Relaxed point defects in LiAl7S2As6 (Pbam)

Each is one defect in a periodic cell, named by the atoms that it adds and removes. Nearby atoms may have rearranged, and its site needn't be the most stable one. Unless it was free, the lattice is the bulk crystal's, which may come from another functional.

Ge in place of one As atom (Al112As95GeLi16S32, charge +1, atomic moments summing to 1.1 μB), relaxed in r2SCAN+rVV10:
256
Lattice="-6.5251 0 7.8868 -6.5251 0 -7.8868 0 -54.9689 0" pbc="T T T"
Al -7.934 -50.566 -5.91
As -5.466 -50.569 -5.904
Al -7.886 -43.539 -5.917
As -5.44 -43.526 -5.902
Al -7.892 -36.576 -5.916
As -5.447 -36.589 -5.915
S -5.396 -29.761 -5.915
Al -7.672 -29.705 -5.915
Al -5.376 -25.258 -5.915
S -7.652 -25.213 -5.915
As -7.6 -18.377 -5.915
Al -5.15 -18.39 -5.915
As -7.601 -11.407 -5.915
Al -5.15 -11.422 -5.915
As -7.598 -4.445 -5.916
Al -5.128 -4.42 -5.916
Al -4.662 -49.35 -3.952
Li -7.682 -53.763 -3.945
S -5.131 -53.765 -3.937
As -8.725 -49.347 -3.946
Al -7.898 -47.043 -3.94
As -5.442 -47.031 -3.928
As -8.7 -42.363 -3.945
Al -4.623 -42.364 -3.936
Al -7.886 -40.053 -3.944
As -5.442 -40.063 -3.939
As -8.713 -35.409 -3.944
Al -4.632 -35.406 -3.944
Al -7.905 -33.101 -3.943
As -5.452 -33.1 -3.944
S -8.385 -28.708 -3.944
Li -4.41 -28.699 -3.944
Li -8.641 -26.274 -3.943
S -4.668 -26.262 -3.943
As -7.597 -21.868 -3.943
Al -5.142 -21.867 -3.944
Al -8.41 -19.563 -3.943
As -4.334 -19.559 -3.943
As -7.603 -14.889 -3.944
Al -5.151 -14.908 -3.944
Al -8.413 -12.583 -3.943
As -4.339 -12.602 -3.944
As -7.598 -7.931 -3.944
Al -5.149 -7.931 -3.944
Al -8.409 -5.625 -3.943
As -4.339 -5.625 -3.943
S -7.94 -1.23 -3.944
Li -5.39 -1.229 -3.941
Al -10.948 -52.77 -1.981
Al -4.428 -52.752 -1.973
S -8.671 -52.693 -1.976
S -2.152 -52.7 -1.975
Al -7.944 -50.551 -1.971
As -5.465 -50.535 -1.974
Al -4.63 -45.87 -1.96
As -2.164 -45.856 -1.967
Al -11.177 -45.841 -1.978
As -8.705 -45.847 -1.975
As -5.432 -43.561 -1.972
Al -7.889 -43.542 -1.973
Al -11.152 -38.892 -1.971
As -8.708 -38.886 -1.972
Al -4.625 -38.888 -1.968
As -2.181 -38.885 -1.971
Al -7.893 -36.577 -1.972
As -5.448 -36.586 -1.97
Al -11.18 -31.9 -1.972
As -8.712 -31.914 -1.972
Al -4.655 -31.899 -1.973
As -2.187 -31.914 -1.972
S -5.396 -29.76 -1.972
Al -7.672 -29.705 -1.972
Al -5.376 -25.258 -1.972
S -7.652 -25.213 -1.972
Al -8.389 -23.073 -1.972
Al -1.864 -23.073 -1.972
As -10.858 -23.048 -1.971
As -4.333 -23.048 -1.972
As -7.6 -18.377 -1.972
Al -5.15 -18.39 -1.972
As -10.862 -16.083 -1.971
Al -8.411 -16.072 -1.972
As -4.337 -16.083 -1.972
Al -1.886 -16.071 -1.972
As -7.601 -11.407 -1.972
Al -5.15 -11.422 -1.972
As -10.864 -9.116 -1.972
Al -8.414 -9.101 -1.972
As -4.339 -9.116 -1.972
Al -1.888 -9.101 -1.972
As -7.598 -4.444 -1.971
Al -5.128 -4.42 -1.971
S -10.921 -2.277 -1.973
S -4.396 -2.278 -1.97
Al -8.645 -2.236 -1.972
Al -2.12 -2.237 -1.972
S -11.655 -53.759 -0.001
Li -7.691 -53.759 -0.002
Li -1.158 -53.761 -0.002
S -5.142 -53.744 -0.002
Al -11.228 -49.377 -0.002
Al -4.666 -49.355 -0.002
As -2.202 -49.37 -0.002
As -8.74 -49.343 -0.002
Al -1.375 -47.075 -0.001
Ge -11.918 -47.034 0
Al -7.915 -47.041 -0.001
As -5.457 -47.044 -0.002
Al -11.151 -42.377 -0.001
As -8.699 -42.365 -0.001
Al -4.627 -42.378 -0.001
As -2.178 -42.364 -0.001
As -11.966 -40.072 0
Al -7.888 -40.055 -0.001
As -5.442 -40.073 -0.001
Al -1.361 -40.056 0
Al -11.158 -35.406 0
As -8.713 -35.408 -0.001
Al -4.632 -35.402 0
As -2.188 -35.407 0
As -11.976 -33.1 0
Al -7.905 -33.1 0
As -5.451 -33.097 0
Al -1.379 -33.1 0
Li -10.936 -28.699 0
S -8.385 -28.707 0
Li -4.411 -28.699 0
S -1.86 -28.708 0
S -11.193 -26.262 0
Li -8.641 -26.274 0
S -4.668 -26.263 0
Li -2.116 -26.274 0
Al -11.667 -21.866 0
As -7.597 -21.868 0
Al -5.142 -21.867 0
As -1.072 -21.868 0
As -10.859 -19.559 0
Al -8.409 -19.563 0
As -4.334 -19.559 0
Al -1.884 -19.563 0
Al -11.676 -14.908 0
As -7.603 -14.889 0
Al -5.151 -14.908 0
As -1.078 -14.889 0
As -10.865 -12.602 0
Al -8.413 -12.583 0
As -4.339 -12.602 0
Al -1.888 -12.583 0
Al -11.674 -7.932 0
As -7.597 -7.932 0
Al -5.149 -7.933 -0.001
As -1.072 -7.931 0
As -10.864 -5.625 -0.001
Al -8.409 -5.626 0
As -4.339 -5.627 0
Al -1.883 -5.626 -0.001
Li -11.916 -1.224 -0.001
S -7.941 -1.227 -0.001
Li -5.389 -1.216 -0.001
S -1.415 -1.228 -0.001
Al -10.947 -52.769 1.977
Al -4.427 -52.752 1.969
S -8.67 -52.692 1.972
S -2.152 -52.7 1.972
Al -7.944 -50.551 1.968
As -5.465 -50.536 1.971
Al -4.631 -45.871 1.957
As -2.164 -45.856 1.965
Al -11.177 -45.84 1.977
As -8.706 -45.847 1.972
As -5.432 -43.561 1.971
Al -7.888 -43.542 1.972
Al -11.152 -38.892 1.97
As -8.708 -38.886 1.971
Al -4.625 -38.889 1.967
As -2.181 -38.885 1.97
Al -7.893 -36.577 1.971
As -5.448 -36.587 1.97
Al -11.18 -31.9 1.972
As -8.713 -31.914 1.972
Al -4.655 -31.899 1.972
As -2.187 -31.914 1.972
S -5.396 -29.76 1.972
Al -7.672 -29.705 1.972
Al -5.377 -25.258 1.972
S -7.652 -25.213 1.972
Al -8.389 -23.073 1.972
Al -1.864 -23.072 1.972
As -10.858 -23.048 1.972
As -4.333 -23.048 1.972
As -7.6 -18.377 1.972
Al -5.149 -18.39 1.972
As -10.862 -16.083 1.972
Al -8.411 -16.072 1.972
As -4.337 -16.083 1.972
Al -1.886 -16.071 1.972
As -7.601 -11.407 1.972
Al -5.15 -11.422 1.972
As -10.864 -9.116 1.972
Al -8.414 -9.101 1.972
As -4.339 -9.116 1.972
Al -1.888 -9.101 1.972
As -7.598 -4.444 1.971
Al -5.128 -4.42 1.97
S -10.921 -2.277 1.971
S -4.396 -2.277 1.968
Al -8.645 -2.236 1.971
Al -2.12 -2.237 1.971
Li -7.682 -53.763 3.942
S -5.131 -53.765 3.933
As -8.725 -49.346 3.943
Al -4.662 -49.349 3.948
Al -7.898 -47.042 3.937
As -5.442 -47.03 3.926
As -8.701 -42.363 3.943
Al -4.623 -42.363 3.935
Al -7.886 -40.053 3.943
As -5.442 -40.063 3.938
As -8.713 -35.409 3.943
Al -4.632 -35.406 3.943
Al -7.905 -33.101 3.943
As -5.452 -33.1 3.944
S -8.385 -28.708 3.944
Li -4.41 -28.699 3.944
Li -8.641 -26.274 3.944
S -4.668 -26.262 3.943
As -7.597 -21.868 3.944
Al -5.142 -21.867 3.944
Al -8.409 -19.563 3.944
As -4.334 -19.559 3.943
As -7.603 -14.889 3.943
Al -5.151 -14.908 3.944
Al -8.413 -12.583 3.943
As -4.339 -12.602 3.943
As -7.598 -7.931 3.943
Al -5.149 -7.932 3.943
Al -8.409 -5.625 3.943
As -4.339 -5.625 3.942
S -7.941 -1.23 3.943
Li -5.391 -1.229 3.94
Al -7.934 -50.566 5.906
As -5.466 -50.569 5.9
Al -7.886 -43.538 5.915
As -5.44 -43.527 5.9
Al -7.892 -36.576 5.915
As -5.447 -36.589 5.915
S -5.396 -29.761 5.915
Al -7.672 -29.705 5.915
Al -5.376 -25.258 5.915
S -7.652 -25.213 5.915
As -7.6 -18.377 5.915
Al -5.15 -18.39 5.915
As -7.601 -11.407 5.915
Al -5.15 -11.422 5.915
As -7.598 -4.445 5.915
Al -5.128 -4.42 5.914

Ge in place of one As atom (Al224As191GeLi32S64, charge -1), relaxed in r2SCAN+rVV10:
512
Lattice="-13.0502 0 7.8868 -13.0502 0 -7.8868 0 -54.9689 0" pbc="T T T"
S -15.187 -52.696 -5.916
Al -10.935 -52.734 -5.917
Al -14.445 -50.545 -5.916
As -11.978 -50.535 -5.917
As -15.246 -45.857 -5.917
Al -11.124 -45.874 -5.917
As -12.009 -43.572 -5.917
Al -14.437 -43.543 -5.917
As -15.241 -38.883 -5.916
Al -11.16 -38.913 -5.917
Al -14.421 -36.587 -5.916
As -11.976 -36.596 -5.916
As -15.237 -31.911 -5.915
Al -11.181 -31.903 -5.916
S -11.92 -29.754 -5.916
Al -14.195 -29.711 -5.916
Al -11.906 -25.266 -5.915
S -14.183 -25.207 -5.915
Al -14.922 -23.067 -5.915
As -10.865 -23.054 -5.915
As -14.127 -18.371 -5.915
Al -11.682 -18.389 -5.915
Al -14.945 -16.064 -5.915
As -10.865 -16.085 -5.915
As -14.128 -11.401 -5.915
Al -11.683 -11.42 -5.916
Al -14.945 -9.094 -5.916
As -10.865 -9.117 -5.916
As -14.127 -4.432 -5.916
Al -11.659 -4.417 -5.915
S -10.921 -2.28 -5.915
Al -15.169 -2.216 -5.916
As -12.007 -47.048 -3.951
Al -7.911 -47.022 -3.983
Al -11.154 -42.403 -3.961
As -8.713 -42.347 -3.951
S -18.164 -53.758 -3.945
S -11.643 -53.756 -3.946
Li -14.196 -53.742 -3.946
Li -7.673 -53.741 -3.944
As -15.253 -49.355 -3.944
As -8.714 -49.36 -3.93
Al -17.704 -49.349 -3.944
Al -11.164 -49.336 -3.945
As -18.512 -47.047 -3.947
Al -14.434 -47.04 -3.939
Al -17.694 -42.401 -3.938
As -15.251 -42.365 -3.94
As -18.506 -40.085 -3.943
Al -14.422 -40.068 -3.945
As -11.979 -40.086 -3.944
Al -7.899 -40.061 -3.937
Al -17.685 -35.419 -3.945
As -15.24 -35.404 -3.945
Al -11.16 -35.419 -3.944
As -8.715 -35.401 -3.944
As -18.499 -33.1 -3.944
Al -14.428 -33.107 -3.944
As -11.975 -33.101 -3.944
Al -7.903 -33.104 -3.944
Li -17.456 -28.705 -3.944
S -14.902 -28.697 -3.944
Li -10.933 -28.706 -3.944
S -8.378 -28.697 -3.944
S -17.72 -26.264 -3.943
Li -15.164 -26.272 -3.944
S -11.196 -26.264 -3.944
Li -8.64 -26.272 -3.943
Al -18.2 -21.868 -3.944
As -14.129 -21.862 -3.944
Al -11.675 -21.868 -3.944
As -7.604 -21.862 -3.944
As -17.388 -19.563 -3.943
Al -14.943 -19.554 -3.944
As -10.863 -19.563 -3.944
Al -8.418 -19.553 -3.944
Al -18.208 -14.906 -3.944
As -14.128 -14.884 -3.944
Al -11.683 -14.906 -3.944
As -7.603 -14.884 -3.944
As -17.39 -12.603 -3.944
Al -14.945 -12.577 -3.944
As -10.866 -12.602 -3.944
Al -8.42 -12.578 -3.944
Al -18.205 -7.93 -3.944
As -14.126 -7.923 -3.944
Al -11.681 -7.931 -3.944
As -7.6 -7.923 -3.944
As -17.391 -5.625 -3.943
Al -14.937 -5.615 -3.944
As -10.867 -5.625 -3.944
Al -8.413 -5.616 -3.944
Li -18.425 -1.209 -3.944
S -14.459 -1.222 -3.944
Li -11.901 -1.206 -3.944
S -7.933 -1.222 -3.944
S -21.712 -52.717 -1.984
Al -17.462 -52.738 -1.972
S -15.186 -52.699 -1.974
Al -10.937 -52.742 -1.972
S -8.662 -52.717 -1.961
Al -4.412 -52.738 -1.974
Al -20.979 -50.563 -1.971
Al -7.929 -50.563 -1.976
As -18.507 -50.543 -1.973
Al -14.444 -50.548 -1.975
As -11.978 -50.542 -1.976
As -5.457 -50.543 -1.974
As -21.765 -45.871 -1.979
Al -17.688 -45.878 -1.97
As -15.246 -45.852 -1.971
Al -11.156 -45.885 -1.988
As -8.715 -45.87 -1.968
Al -4.638 -45.878 -1.976
Al -20.965 -43.56 -1.956
As -18.514 -43.57 -1.968
Al -14.416 -43.551 -1.976
As -11.974 -43.572 -1.981
Al -7.915 -43.559 -1.991
As -5.464 -43.571 -1.978
As -21.766 -38.871 -1.977
Al -17.684 -38.91 -1.973
As -15.239 -38.882 -1.972
Al -11.16 -38.911 -1.975
As -8.715 -38.87 -1.969
Al -4.634 -38.91 -1.973
Al -20.946 -36.579 -1.975
As -18.5 -36.593 -1.972
Al -14.422 -36.585 -1.973
As -11.977 -36.595 -1.972
Al -7.896 -36.578 -1.97
As -5.45 -36.593 -1.971
As -21.762 -31.91 -1.972
Al -17.705 -31.902 -1.972
As -15.237 -31.912 -1.972
Al -11.181 -31.903 -1.972
As -8.712 -31.91 -1.972
Al -4.655 -31.902 -1.972
S -18.444 -29.753 -1.972
S -11.92 -29.754 -1.972
S -5.394 -29.753 -1.972
Al -20.721 -29.709 -1.972
Al -14.195 -29.711 -1.972
Al -7.67 -29.709 -1.972
Al -18.431 -25.266 -1.972
Al -11.906 -25.266 -1.972
Al -5.381 -25.266 -1.972
S -20.708 -25.206 -1.972
S -14.183 -25.207 -1.971
S -7.658 -25.206 -1.972
Al -21.447 -23.067 -1.972
As -17.39 -23.054 -1.972
Al -14.922 -23.067 -1.972
As -10.865 -23.054 -1.972
Al -8.397 -23.067 -1.972
As -4.34 -23.054 -1.972
As -20.652 -18.37 -1.972
Al -18.207 -18.389 -1.972
As -14.127 -18.37 -1.972
Al -11.682 -18.389 -1.972
As -7.602 -18.37 -1.972
Al -5.157 -18.389 -1.972
Al -21.47 -16.064 -1.972
As -17.39 -16.085 -1.972
Al -14.945 -16.064 -1.972
As -10.865 -16.085 -1.972
Al -8.42 -16.064 -1.972
As -4.34 -16.085 -1.972
As -20.653 -11.401 -1.972
Al -18.208 -11.42 -1.972
As -14.128 -11.401 -1.972
Al -11.682 -11.42 -1.972
As -7.603 -11.401 -1.972
Al -5.157 -11.42 -1.972
Al -21.47 -9.094 -1.972
As -17.39 -9.117 -1.972
Al -14.944 -9.094 -1.972
As -10.865 -9.117 -1.972
Al -8.42 -9.094 -1.972
As -4.339 -9.117 -1.972
As -20.652 -4.432 -1.972
Al -18.185 -4.417 -1.972
As -14.127 -4.432 -1.972
Al -11.66 -4.417 -1.972
As -7.602 -4.432 -1.973
Al -5.134 -4.417 -1.972
S -17.446 -2.28 -1.972
S -10.921 -2.28 -1.972
S -4.396 -2.28 -1.972
Al -21.694 -2.216 -1.972
Al -15.169 -2.216 -1.972
Al -8.644 -2.216 -1.972
S -24.694 -53.756 -0.001
S -18.167 -53.757 0
S -11.648 -53.756 0
S -5.113 -53.758 -0.001
Li -20.723 -53.741 -0.002
Li -14.2 -53.743 -0.001
Li -7.667 -53.749 0.006
Li -1.146 -53.742 0
As -21.764 -49.359 -0.018
As -15.238 -49.352 -0.003
As -8.719 -49.354 -0.003
As -2.204 -49.356 -0.002
Al -24.214 -49.336 -0.002
Al -17.692 -49.345 -0.003
Al -11.172 -49.347 -0.004
Al -4.654 -49.348 -0.003
As -18.5 -47.056 -0.014
As -25.057 -47.048 0.004
Al -20.961 -47.022 0.036
Al -14.429 -47.034 0.001
As -11.984 -47.046 -0.005
Al -7.909 -47.033 -0.003
As -5.462 -47.046 0.001
Al -1.384 -47.041 -0.008
Al -24.204 -42.403 0.014
Al -17.681 -42.397 0.002
As -15.235 -42.368 -0.005
Al -11.16 -42.401 -0.006
As -8.716 -42.37 -0.006
Al -4.645 -42.401 -0.008
As -2.202 -42.365 -0.007
As -21.762 -42.347 0.005
As -25.029 -40.087 -0.001
Al -20.949 -40.062 -0.008
As -18.5 -40.081 -0.003
Al -14.419 -40.07 -0.002
As -11.975 -40.085 -0.002
Al -7.902 -40.069 -0.003
As -5.456 -40.084 -0.002
Al -1.373 -40.069 -0.001
Al -24.21 -35.42 -0.001
As -21.765 -35.401 0
Al -17.685 -35.417 0
As -15.239 -35.404 0
Al -11.161 -35.42 -0.001
As -8.715 -35.399 0.002
Al -4.635 -35.418 0
As -2.189 -35.403 0
As -25.025 -33.101 0
Al -20.954 -33.105 0
As -18.5 -33.1 0
Al -14.429 -33.107 -0.001
As -11.975 -33.101 0
Al -7.903 -33.103 0.001
As -5.449 -33.1 0
Al -1.378 -33.106 0
Li -23.982 -28.706 0
S -21.427 -28.696 0
Li -17.458 -28.706 0
S -14.903 -28.698 0
Li -10.932 -28.706 0
S -8.377 -28.695 -0.001
Li -4.407 -28.706 0
S -1.853 -28.698 0
S -24.245 -26.264 0
Li -21.689 -26.272 0
S -17.721 -26.264 0
Li -15.165 -26.273 0
S -11.195 -26.264 0
Li -8.639 -26.271 0
S -4.671 -26.264 0
Li -2.115 -26.273 0
Al -24.725 -21.868 0
As -20.654 -21.862 0
Al -18.2 -21.868 0
As -14.129 -21.862 0
Al -11.675 -21.868 0
As -7.604 -21.862 0
Al -5.15 -21.868 0
As -1.079 -21.862 0
As -23.913 -19.563 0
Al -21.468 -19.554 0
As -17.388 -19.563 0
Al -14.943 -19.553 0
As -10.863 -19.563 0
Al -8.418 -19.554 0
As -4.338 -19.563 0
Al -1.893 -19.553 0
Al -24.733 -14.906 0
As -20.653 -14.884 0
Al -18.208 -14.906 0
As -14.128 -14.884 0
Al -11.683 -14.906 0
As -7.603 -14.884 0
Al -5.158 -14.906 0
As -1.078 -14.884 0
As -23.915 -12.603 0
Al -21.47 -12.577 0
As -17.391 -12.602 0
Al -14.946 -12.578 0
As -10.865 -12.603 0
Al -8.42 -12.577 0
As -4.341 -12.602 0
Al -1.895 -12.578 0
Al -24.73 -7.93 0
As -20.651 -7.923 0
Al -18.206 -7.931 0
As -14.125 -7.922 0
Al -11.68 -7.93 0
As -7.601 -7.923 -0.001
Al -5.155 -7.931 0
As -1.075 -7.922 0
As -23.917 -5.624 0
Al -21.462 -5.615 0
As -17.392 -5.625 0
Al -14.938 -5.615 -0.001
As -10.866 -5.624 -0.001
Al -8.412 -5.616 -0.001
As -4.342 -5.626 -0.001
Al -1.888 -5.615 0
Li -24.951 -1.207 0
S -20.984 -1.222 -0.001
Li -18.427 -1.207 0
S -14.458 -1.222 -0.001
Li -11.901 -1.207 0
S -7.932 -1.225 0.001
Li -5.376 -1.209 -0.001
S -1.408 -1.222 0
S -21.711 -52.699 1.97
Al -17.464 -52.732 1.971
S -15.186 -52.697 1.971
Al -10.939 -52.74 1.97
S -8.664 -52.701 1.97
Al -4.413 -52.739 1.97
Al -20.984 -50.538 1.969
As -18.507 -50.537 1.97
Al -14.444 -50.547 1.97
As -11.979 -50.54 1.97
Al -7.928 -50.549 1.97
As -5.46 -50.542 1.97
Al -17.711 -45.876 1.97
As -15.255 -45.856 1.97
Al -11.165 -45.879 1.97
As -8.722 -45.861 1.97
Al -4.637 -45.876 1.97
Ge -21.769 -45.849 1.97
Al -20.955 -43.584 1.97
As -18.492 -43.554 1.97
Al -14.425 -43.556 1.97
As -11.978 -43.569 1.97
Al -7.906 -43.554 1.97
As -5.461 -43.569 1.97
As -21.764 -38.878 1.971
Al -17.685 -38.91 1.971
As -15.239 -38.886 1.97
Al -11.159 -38.913 1.971
As -8.715 -38.882 1.971
Al -4.636 -38.914 1.971
Al -20.947 -36.584 1.971
As -18.5 -36.593 1.971
Al -14.422 -36.588 1.971
As -11.976 -36.597 1.971
Al -7.897 -36.585 1.971
As -5.451 -36.597 1.971
As -21.762 -31.909 1.971
Al -17.705 -31.902 1.972
As -15.237 -31.912 1.972
Al -11.181 -31.903 1.971
As -8.712 -31.906 1.971
Al -4.655 -31.902 1.972
S -18.444 -29.753 1.972
S -11.92 -29.754 1.971
S -5.394 -29.753 1.972
Al -20.72 -29.709 1.972
Al -14.196 -29.711 1.971
Al -7.67 -29.707 1.972
Al -18.431 -25.266 1.972
Al -11.906 -25.266 1.972
Al -5.381 -25.266 1.972
S -20.708 -25.207 1.972
S -14.183 -25.207 1.971
S -7.658 -25.206 1.972
Al -21.447 -23.067 1.972
As -17.39 -23.054 1.972
Al -14.922 -23.067 1.971
As -10.865 -23.054 1.972
Al -8.397 -23.067 1.972
As -4.34 -23.054 1.972
As -20.652 -18.371 1.971
Al -18.207 -18.389 1.972
As -14.127 -18.37 1.972
Al -11.682 -18.389 1.972
As -7.602 -18.37 1.971
Al -5.157 -18.389 1.972
Al -21.47 -16.064 1.972
As -17.39 -16.086 1.972
Al -14.945 -16.064 1.972
As -10.865 -16.085 1.971
Al -8.42 -16.064 1.972
As -4.34 -16.085 1.972
As -20.653 -11.401 1.972
Al -18.208 -11.42 1.972
As -14.128 -11.401 1.971
Al -11.682 -11.42 1.971
As -7.603 -11.401 1.972
Al -5.157 -11.42 1.972
Al -21.47 -9.094 1.972
As -17.39 -9.117 1.972
Al -14.944 -9.094 1.971
As -10.865 -9.116 1.971
Al -8.419 -9.094 1.972
As -4.34 -9.117 1.972
As -20.652 -4.432 1.972
Al -18.185 -4.417 1.971
As -14.128 -4.432 1.971
Al -11.66 -4.417 1.971
As -7.602 -4.434 1.972
Al -5.134 -4.418 1.971
S -17.446 -2.28 1.971
S -10.921 -2.281 1.972
S -4.396 -2.281 1.971
Al -21.694 -2.215 1.971
Al -15.169 -2.216 1.971
Al -8.644 -2.219 1.971
S -18.168 -53.757 3.941
S -11.647 -53.756 3.94
Li -14.199 -53.743 3.942
Li -7.668 -53.748 3.935
As -15.237 -49.352 3.943
As -8.72 -49.354 3.943
Al -17.691 -49.345 3.943
Al -11.172 -49.347 3.944
Al -14.428 -47.033 3.939
As -11.984 -47.045 3.945
Al -7.909 -47.034 3.943
Al -17.681 -42.396 3.939
As -15.235 -42.368 3.944
Al -11.16 -42.401 3.947
As -8.716 -42.37 3.946
As -18.501 -40.081 3.944
Al -14.42 -40.069 3.944
As -11.975 -40.085 3.944
Al -7.902 -40.069 3.945
Al -17.685 -35.418 3.943
As -15.239 -35.405 3.942
Al -11.16 -35.419 3.943
As -8.715 -35.399 3.941
As -18.499 -33.1 3.943
Al -14.429 -33.107 3.943
As -11.975 -33.101 3.943
Al -7.903 -33.103 3.941
Li -17.457 -28.706 3.943
S -14.902 -28.697 3.943
Li -10.933 -28.706 3.943
S -8.378 -28.695 3.944
S -17.72 -26.264 3.943
Li -15.164 -26.272 3.943
S -11.196 -26.264 3.943
Li -8.64 -26.271 3.943
Al -18.2 -21.868 3.943
As -14.129 -21.862 3.943
Al -11.675 -21.868 3.943
As -7.604 -21.862 3.943
As -17.388 -19.563 3.943
Al -14.943 -19.554 3.943
As -10.863 -19.563 3.943
Al -8.418 -19.553 3.943
Al -18.208 -14.906 3.943
As -14.128 -14.884 3.943
Al -11.683 -14.906 3.943
As -7.603 -14.884 3.943
As -17.39 -12.603 3.943
Al -14.945 -12.577 3.943
As -10.866 -12.602 3.943
Al -8.42 -12.578 3.943
Al -18.205 -7.93 3.943
As -14.126 -7.923 3.943
Al -11.681 -7.931 3.943
As -7.6 -7.923 3.944
As -17.391 -5.624 3.943
Al -14.937 -5.615 3.943
As -10.867 -5.625 3.943
Al -8.413 -5.616 3.944
Li -18.427 -1.207 3.942
S -14.459 -1.222 3.943
Li -11.902 -1.207 3.943
S -7.931 -1.225 3.942
As -18.501 -47.056 3.955
S -15.186 -52.699 5.915
Al -10.937 -52.742 5.913
Al -14.444 -50.549 5.915
As -11.978 -50.542 5.916
As -15.246 -45.852 5.911
Al -11.156 -45.885 5.928
Al -14.417 -43.551 5.917
As -11.974 -43.572 5.921
As -15.239 -38.882 5.914
Al -11.16 -38.911 5.917
Al -14.422 -36.585 5.915
As -11.977 -36.595 5.914
As -15.237 -31.912 5.915
Al -11.181 -31.903 5.915
S -11.92 -29.754 5.915
Al -14.195 -29.711 5.915
Al -11.906 -25.266 5.915
S -14.183 -25.207 5.915
Al -14.922 -23.067 5.915
As -10.865 -23.054 5.915
As -14.127 -18.37 5.915
Al -11.682 -18.389 5.915
Al -14.945 -16.064 5.915
As -10.865 -16.085 5.915
As -14.128 -11.401 5.915
Al -11.682 -11.42 5.915
Al -14.944 -9.094 5.915
As -10.865 -9.117 5.915
As -14.127 -4.432 5.915
Al -11.66 -4.417 5.915
S -10.921 -2.28 5.914
Al -15.169 -2.216 5.915
